Relaxed structures from a DFT study of HCO adsorbed on Mo(110) precovered with 6.2 O per nm²

They can include metastable forms and reference structures, such as a clean host or a free molecule. Learned potentials proposed many of the starting structures, and made any amorphous part.

A slab (CHMo64O8), relaxed in rev-vdW-DF2 with the first 32 atoms held:
74
Lattice="10.9074 0 0 -3.6358 10.2836 0 0 0 22.5" pbc="T T F"
Mo 0 0 6
Mo 2.727 0 6
Mo 5.454 0 6
Mo 8.181 0 6
Mo -0.909 2.571 6
Mo 1.818 2.571 6
Mo 4.545 2.571 6
Mo 7.272 2.571 6
Mo -1.818 5.142 6
Mo 0.909 5.142 6
Mo 3.636 5.142 6
Mo 6.363 5.142 6
Mo -2.727 7.713 6
Mo 0 7.713 6
Mo 2.727 7.713 6
Mo 5.454 7.713 6
Mo 0.909 1.285 8.226
Mo 3.636 1.285 8.226
Mo 6.363 1.285 8.226
Mo 9.089 1.285 8.226
Mo 0 3.856 8.226
Mo 2.727 3.856 8.226
Mo 5.454 3.856 8.226
Mo 8.181 3.856 8.226
Mo -0.909 6.427 8.226
Mo 1.818 6.427 8.226
Mo 4.545 6.427 8.226
Mo 7.272 6.427 8.226
Mo -1.818 8.998 8.226
Mo 0.909 8.998 8.226
Mo 3.636 8.998 8.226
Mo 6.363 8.998 8.226
Mo 1.778 2.562 10.408
Mo 7.248 2.575 10.437
Mo 0.019 7.7 10.437
Mo 2.739 7.718 10.423
Mo 5.43 7.727 10.417
Mo 8.175 7.704 10.442
Mo 8.172 0.007 10.491
Mo 4.524 2.579 10.484
Mo 9.993 2.579 10.491
Mo -1.799 5.14 10.498
Mo 6.347 5.144 10.488
Mo 0.909 5.161 10.471
Mo 3.632 5.158 10.475
Mo -0.906 10.261 10.485
Mo 1.82 10.275 10.504
Mo 7.261 10.273 10.508
Mo 2.69 3.754 12.619
Mo 7.245 6.542 12.56
Mo 0.902 1.315 12.68
Mo 3.506 1.312 12.662
Mo 6.316 1.364 12.692
Mo 8.915 1.423 12.703
Mo 5.487 3.846 12.685
Mo 8.048 3.927 12.697
Mo -0.936 6.461 12.684
Mo 1.813 6.46 12.687
Mo 4.473 6.491 12.666
Mo 1.024 8.938 12.698
Mo -1.703 8.988 12.674
Mo 3.751 8.98 12.699
Mo 6.466 9.009 12.693
Mo 0.037 3.808 12.777
O 8.506 5.535 13.819
O -3.048 9.951 13.841
O -0.321 9.968 13.84
O 2.355 10.029 13.821
O 5.094 9.986 13.84
O -0.48 2.228 13.873
O 0.447 5.482 13.853
C 3.502 5.012 14.104
O 4.882 5.16 14.269
H 2.945 5.194 15.044

A slab (CHMo64O8), relaxed in rev-vdW-DF2 with the first 32 atoms held:
74
Lattice="10.9074 0 0 -3.6358 10.2836 0 0 0 22.5" pbc="T T F"
Mo 0 0 6
Mo 2.727 0 6
Mo 5.454 0 6
Mo 8.181 0 6
Mo -0.909 2.571 6
Mo 1.818 2.571 6
Mo 4.545 2.571 6
Mo 7.272 2.571 6
Mo -1.818 5.142 6
Mo 0.909 5.142 6
Mo 3.636 5.142 6
Mo 6.363 5.142 6
Mo -2.727 7.713 6
Mo 0 7.713 6
Mo 2.727 7.713 6
Mo 5.454 7.713 6
Mo 0.909 1.285 8.226
Mo 3.636 1.285 8.226
Mo 6.363 1.285 8.226
Mo 9.089 1.285 8.226
Mo 0 3.856 8.226
Mo 2.727 3.856 8.226
Mo 5.454 3.856 8.226
Mo 8.181 3.856 8.226
Mo -0.909 6.427 8.226
Mo 1.818 6.427 8.226
Mo 4.545 6.427 8.226
Mo 7.272 6.427 8.226
Mo -1.818 8.998 8.226
Mo 0.909 8.998 8.226
Mo 3.636 8.998 8.226
Mo 6.363 8.998 8.226
Mo 2.697 0.012 10.442
Mo 8.182 0.002 10.446
Mo 0.918 5.137 10.428
Mo 3.644 5.144 10.416
Mo 6.333 5.148 10.403
Mo 9.079 5.136 10.435
Mo 5.427 7.684 10.445
Mo 5.437 0.018 10.491
Mo 10.894 0.021 10.483
Mo -0.891 2.559 10.528
Mo 1.824 2.59 10.492
Mo 4.528 2.588 10.472
Mo 7.274 2.56 10.48
Mo -0.011 7.708 10.49
Mo 2.721 7.706 10.496
Mo 8.154 7.71 10.496
Mo 6.423 1.248 12.624
Mo 2.65 3.934 12.646
Mo 8.097 3.94 12.561
Mo 6.178 8.983 12.647
Mo 3.648 1.208 12.714
Mo -0.052 3.929 12.695
Mo 5.436 3.865 12.651
Mo -0.823 6.432 12.669
Mo 1.921 6.402 12.696
Mo 4.617 6.391 12.666
Mo 7.358 6.417 12.687
Mo -1.904 9.092 12.696
Mo 0.731 9.051 12.652
Mo 3.593 9.075 12.686
Mo 0.962 1.244 12.783
Mo 9.046 1.332 12.805
O 4.974 2.246 13.806
O 9.383 3.091 13.831
O -2.158 7.394 13.839
O 0.557 7.435 13.831
O 3.248 7.465 13.82
O 1.403 3 13.853
O 5.976 7.321 13.86
C 7.367 9.898 14.174
O 10.526 0.913 14.335
H -3.2 9.457 15.128

A slab (CHMo64O8), relaxed in rev-vdW-DF2 with the first 32 atoms held:
74
Lattice="10.9074 0 0 -3.6358 10.2836 0 0 0 22.5" pbc="T T F"
Mo 0 0 6
Mo 2.727 0 6
Mo 5.454 0 6
Mo 8.181 0 6
Mo -0.909 2.571 6
Mo 1.818 2.571 6
Mo 4.545 2.571 6
Mo 7.272 2.571 6
Mo -1.818 5.142 6
Mo 0.909 5.142 6
Mo 3.636 5.142 6
Mo 6.363 5.142 6
Mo -2.727 7.713 6
Mo 0 7.713 6
Mo 2.727 7.713 6
Mo 5.454 7.713 6
Mo 0.909 1.285 8.226
Mo 3.636 1.285 8.226
Mo 6.363 1.285 8.226
Mo 9.089 1.285 8.226
Mo 0 3.856 8.226
Mo 2.727 3.856 8.226
Mo 5.454 3.856 8.226
Mo 8.181 3.856 8.226
Mo -0.909 6.427 8.226
Mo 1.818 6.427 8.226
Mo 4.545 6.427 8.226
Mo 7.272 6.427 8.226
Mo -1.818 8.998 8.226
Mo 0.909 8.998 8.226
Mo 3.636 8.998 8.226
Mo 6.363 8.998 8.226
Mo 1.797 2.537 10.415
Mo -0.884 2.568 10.447
Mo 2.76 7.684 10.433
Mo 5.429 7.726 10.448
Mo 4.527 2.573 10.451
Mo 7.28 2.559 10.491
Mo -1.79 5.138 10.478
Mo 0.924 5.133 10.495
Mo 3.629 5.143 10.453
Mo 6.355 5.126 10.502
Mo -2.727 7.721 10.459
Mo 0.035 7.705 10.454
Mo -0.911 10.272 10.49
Mo 1.818 10.276 10.451
Mo 4.549 10.269 10.502
Mo 7.278 10.255 10.491
Mo 7.322 6.483 12.538
Mo 2.755 3.726 12.614
Mo 1.011 8.927 12.575
Mo 0.843 1.296 12.653
Mo 3.672 1.264 12.678
Mo 9.138 1.319 12.657
Mo 6.323 1.379 12.685
Mo 0.08 3.774 12.694
Mo 8.267 3.783 12.714
Mo 5.427 3.917 12.658
Mo -0.913 6.41 12.671
Mo 1.842 6.419 12.705
Mo 4.504 6.463 12.725
Mo -1.702 8.95 12.7
Mo 3.628 9.05 12.689
Mo 6.466 8.848 12.832
O 7.761 0.441 13.809
O 0.457 5.416 13.835
O 8.543 5.504 13.81
O -0.283 9.916 13.821
O -3.109 9.966 13.849
O 6.758 2.997 13.868
O 4.982 8.117 13.917
C 3.383 5.041 14.162
O 4.765 5.126 14.322
H 2.841 5.311 15.09

A slab (CHMo64O8), relaxed in rev-vdW-DF2 with the first 32 atoms held:
74
Lattice="10.9074 0 0 -3.6358 10.2836 0 0 0 22.5" pbc="T T F"
Mo 0 0 6
Mo 2.727 0 6
Mo 5.454 0 6
Mo 8.181 0 6
Mo -0.909 2.571 6
Mo 1.818 2.571 6
Mo 4.545 2.571 6
Mo 7.272 2.571 6
Mo -1.818 5.142 6
Mo 0.909 5.142 6
Mo 3.636 5.142 6
Mo 6.363 5.142 6
Mo -2.727 7.713 6
Mo 0 7.713 6
Mo 2.727 7.713 6
Mo 5.454 7.713 6
Mo 0.909 1.285 8.226
Mo 3.636 1.285 8.226
Mo 6.363 1.285 8.226
Mo 9.089 1.285 8.226
Mo 0 3.856 8.226
Mo 2.727 3.856 8.226
Mo 5.454 3.856 8.226
Mo 8.181 3.856 8.226
Mo -0.909 6.427 8.226
Mo 1.818 6.427 8.226
Mo 4.545 6.427 8.226
Mo 7.272 6.427 8.226
Mo -1.818 8.998 8.226
Mo 0.909 8.998 8.226
Mo 3.636 8.998 8.226
Mo 6.363 8.998 8.226
Mo 8.177 0.005 10.408
Mo 0.862 5.128 10.417
Mo 9.081 5.142 10.444
Mo -3.633 10.273 10.442
Mo -0.902 10.264 10.432
Mo 1.83 10.277 10.443
Mo 1.819 2.549 10.486
Mo 4.547 2.554 10.486
Mo 7.264 2.566 10.5
Mo 9.993 2.55 10.49
Mo 3.622 5.143 10.476
Mo 6.354 5.138 10.481
Mo -2.704 7.704 10.482
Mo 0.001 7.719 10.509
Mo 2.696 7.743 10.471
Mo 5.459 7.708 10.474
Mo 6.462 1.323 12.648
Mo 2.627 3.913 12.638
Mo 4.461 6.54 12.604
Mo 6.296 9.048 12.582
Mo 3.761 1.231 12.689
Mo 9.209 1.24 12.701
Mo 1.037 1.258 12.687
Mo -0.094 3.901 12.659
Mo 8.174 3.893 12.651
Mo 1.83 6.281 12.696
Mo -0.899 6.362 12.685
Mo 7.273 6.374 12.711
Mo -1.863 9.019 12.687
Mo 3.647 9.011 12.668
Mo 0.877 9.069 12.734
Mo 5.389 3.971 12.809
O -0.341 2.266 13.826
O 2.403 2.279 13.818
O 5.101 2.288 13.836
O 7.85 2.291 13.823
O -0.476 7.958 13.834
O 7.595 8.102 13.811
O 5.733 5.609 13.889
C 2.907 7.353 14.182
O 2.342 8.657 14.252
H 3.355 7.077 15.15

A slab (Mo64O7), relaxed in rev-vdW-DF2 with the first 32 atoms held:
71
Lattice="10.9074 0 0 -3.6358 10.2836 0 0 0 22.5" pbc="T T F"
Mo 0 0 6
Mo 2.727 0 6
Mo 5.454 0 6
Mo 8.181 0 6
Mo -0.909 2.571 6
Mo 1.818 2.571 6
Mo 4.545 2.571 6
Mo 7.272 2.571 6
Mo -1.818 5.142 6
Mo 0.909 5.142 6
Mo 3.636 5.142 6
Mo 6.363 5.142 6
Mo -2.727 7.713 6
Mo 0 7.713 6
Mo 2.727 7.713 6
Mo 5.454 7.713 6
Mo 0.909 1.285 8.226
Mo 3.636 1.285 8.226
Mo 6.363 1.285 8.226
Mo 9.089 1.285 8.226
Mo 0 3.856 8.226
Mo 2.727 3.856 8.226
Mo 5.454 3.856 8.226
Mo 8.181 3.856 8.226
Mo -0.909 6.427 8.226
Mo 1.818 6.427 8.226
Mo 4.545 6.427 8.226
Mo 7.272 6.427 8.226
Mo -1.818 8.998 8.226
Mo 0.909 8.998 8.226
Mo 3.636 8.998 8.226
Mo 6.363 8.998 8.226
Mo 2.693 0.008 10.43
Mo 8.179 0.002 10.427
Mo 0.919 5.134 10.437
Mo 3.651 5.148 10.439
Mo 9.078 5.132 10.448
Mo 6.342 5.156 10.42
Mo 5.437 0.016 10.481
Mo 10.894 0.004 10.466
Mo -0.904 2.574 10.493
Mo 1.814 2.584 10.499
Mo 4.526 2.591 10.481
Mo 7.263 2.571 10.473
Mo -0.004 7.7 10.488
Mo 2.732 7.707 10.498
Mo 5.458 7.71 10.493
Mo 8.178 7.702 10.502
Mo 6.415 1.237 12.617
Mo 8.103 3.93 12.582
Mo 0.73 9.056 12.631
Mo 0.977 1.234 12.667
Mo 3.659 1.206 12.708
Mo 9.031 1.304 12.698
Mo -0.068 3.911 12.708
Mo 2.635 3.934 12.678
Mo 5.442 3.87 12.662
Mo -0.81 6.416 12.687
Mo 1.922 6.395 12.705
Mo 4.633 6.386 12.703
Mo 7.359 6.411 12.707
Mo -1.895 9.068 12.689
Mo 3.586 9.067 12.674
Mo 6.222 9.089 12.656
O 4.977 2.235 13.811
O 1.365 2.875 13.831
O 9.429 2.946 13.819
O -2.193 7.446 13.837
O 0.558 7.427 13.831
O 5.991 7.432 13.826
O 3.252 7.464 13.827
